Relaxed structures: Pa-3 MgTe2(110) on F-43m ZnSe(110)

1 cell of MgTe2(110) on 3 of ZnSe(110), with [001] along [1-1-2]; the film is strained by −1.8% and −1.8% in the plane and +1.4% along its normal. The learned potential PET-MAD placed the film on the substrate, for up to three pairs of terminations. DFT then relaxed up to 6 Å on each side of the interface, with the rest of the substrate held and the rest of the film rigid, and the same atoms of each slab alone.

The interface (18 Mg, 30 Se, 36 Te and 30 Zn atoms), relaxed in r2SCAN+rVV10:
114
Lattice="3.9914 5.6447 0 -7.9828 5.6447 0 0 0 56" pbc="T T F"
Se -3.995 4.356 6.829
Se -0.003 4.356 6.829
Se -3.995 10.001 6.829
Zn -2 3.236 7.462
Zn 1.991 3.236 7.462
Zn -2 8.88 7.462
Zn -3.991 5.633 8.898
Zn 0.001 5.633 8.898
Zn -3.991 11.277 8.898
Se -5.988 7.052 8.999
Se -1.996 7.052 8.999
Se 1.995 7.052 8.999
Zn -1.994 2.833 10.998
Zn 1.997 2.833 10.998
Se -3.991 4.252 10.954
Se 0 4.252 10.954
Zn -1.994 8.478 10.998
Se -3.991 9.897 10.954
Zn 0 0 12.967
Se -1.996 1.411 12.967
Zn -3.991 5.645 12.967
Zn 0 5.645 12.967
Se -5.987 7.056 12.967
Se -1.996 7.056 12.967
Zn -1.996 2.822 14.963
Zn 1.996 2.822 14.963
Se -3.991 4.234 14.963
Se 0 4.234 14.963
Zn -1.996 8.467 14.963
Se -3.991 9.878 14.963
Zn 0 0 16.959
Se -1.996 1.411 16.959
Zn -3.991 5.645 16.959
Zn 0 5.645 16.959
Se -5.987 7.056 16.959
Se -1.996 7.056 16.959
Zn -1.996 2.822 18.954
Zn 1.996 2.822 18.954
Se -3.991 4.234 18.954
Se 0 4.234 18.954
Zn -1.996 8.467 18.954
Se -3.991 9.878 18.954
Zn -7.954 5.663 20.94
Zn -3.983 5.658 20.924
Zn -0.027 5.655 20.927
Se -5.962 7.085 20.931
Se 1.99 7.04 20.954
Se -2.004 7.09 20.997
Se -0.044 4.149 22.861
Se -3.986 4.229 22.896
Zn -5.903 8.54 22.896
Zn -2.058 2.733 23.02
Zn -1.992 8.483 23.043
Se -3.922 9.975 22.99
Zn 0 5.818 24.53
Zn 0.104 0.482 24.652
Zn -4.118 5.785 24.755
Se -5.881 7.379 24.955
Se -2.008 7.039 25.084
Se 1.928 7.066 25.078
Te -4.221 4.102 26.772
Te -0.325 3.494 27.652
Mg -1.991 7.795 27.716
Te 0.414 0.814 27.926
Mg 1.945 5.102 28.228
Te -3.535 5.731 28.87
Te 0.407 7.218 29.212
Mg -1.838 3.713 30.224
Te -2.569 9.182 30.273
Mg -5.968 6.376 30.358
Te -5.316 9.193 30.43
Te -0.372 5.827 31.479
Te -0.393 1.599 31.705
Te -3.437 3.76 32.849
Te -4.396 6.342 32.847
Mg -1.922 7.873 32.849
Mg 2.069 5.051 32.852
Te 0.528 2.879 33.979
Te -3.461 9.935 34.243
Mg -1.922 3.644 35.375
Te 1.449 6.44 35.375
Mg -5.911 6.464 35.372
Te -1.302 6.488 35.372
Te -4.373 8.638 36.503
Te -4.373 4.401 36.767
Te 0.555 0.938 37.898
Te -0.405 3.52 37.896
Mg 2.069 5.05 37.897
Mg -1.923 7.874 37.901
Te -3.463 5.701 39.027
Te 0.53 7.113 39.291
Mg -1.92 3.642 40.421
Mg -5.913 6.466 40.424
Te -5.294 9.31 40.421
Te -2.543 9.262 40.424
Te -0.381 5.815 41.552
Te -0.381 1.579 41.816
Te -3.437 3.76 42.947
Mg 2.069 5.051 42.949
Te -4.396 6.342 42.945
Mg -1.922 7.873 42.946
Te 0.539 2.849 44.093
Te -3.465 9.919 44.268
Te -1.272 6.456 45.321
Te 1.469 6.525 45.391
Mg -6.002 6.367 45.549
Mg -1.841 3.66 45.601
Te -4.333 8.532 46.519
Te -4.245 4.468 47.09
Mg 2.084 4.932 47.582
Mg -1.902 7.83 47.653
Te 0.453 0.867 48.058
Te -0.347 3.536 48.154
Te -3.295 5.995 49.212

The strained slab of Pa-3 MgTe2(110) alone (18 Mg and 36 Te atoms), relaxed in r2SCAN+rVV10:
54
Lattice="3.9914 5.6447 0 -7.9828 5.6447 0 0 0 35.84" pbc="T T F"
Te -4.542 4.186 6.577
Te 0.518 0.927 7.625
Te -0.308 3.591 7.722
Mg -1.907 7.953 8.118
Mg 2.074 5.166 8.199
Te -3.572 5.67 8.715
Te 0.514 7.219 9.284
Mg -1.817 3.75 10.245
Mg -5.992 6.464 10.199
Te -5.302 9.249 10.415
Te -2.558 9.304 10.474
Te -0.366 5.849 11.524
Te -0.378 1.621 11.726
Te -3.428 3.779 12.872
Mg 2.078 5.07 12.874
Te -4.388 6.361 12.87
Mg -1.913 7.891 12.871
Te 0.537 2.897 14.001
Te -3.452 9.954 14.265
Mg -1.913 3.663 15.398
Mg -5.902 6.483 15.395
Te -1.294 6.507 15.395
Te 1.457 6.459 15.398
Te -4.364 8.656 16.526
Te -4.364 4.42 16.789
Te 0.564 0.957 17.921
Te -0.396 3.538 17.919
Mg 2.078 5.069 17.92
Mg -1.914 7.892 17.923
Te -3.454 5.72 19.05
Te 0.539 7.132 19.314
Mg -1.911 3.66 20.443
Mg -5.904 6.485 20.447
Te -5.285 9.329 20.443
Te -2.534 9.281 20.446
Te -0.373 5.834 21.575
Te -0.373 1.598 21.838
Te -3.428 3.779 22.969
Mg 2.078 5.07 22.972
Te -4.388 6.361 22.968
Mg -1.913 7.891 22.969
Te 0.547 2.868 24.116
Te -3.456 9.938 24.291
Te -1.263 6.474 25.344
Te 1.478 6.544 25.413
Mg -1.832 3.678 25.624
Mg -5.993 6.386 25.572
Te -4.324 8.55 26.542
Te -4.236 4.487 27.113
Mg 2.093 4.951 27.605
Mg -1.893 7.849 27.675
Te 0.462 0.886 28.081
Te -0.338 3.555 28.177
Te -3.286 6.013 29.234
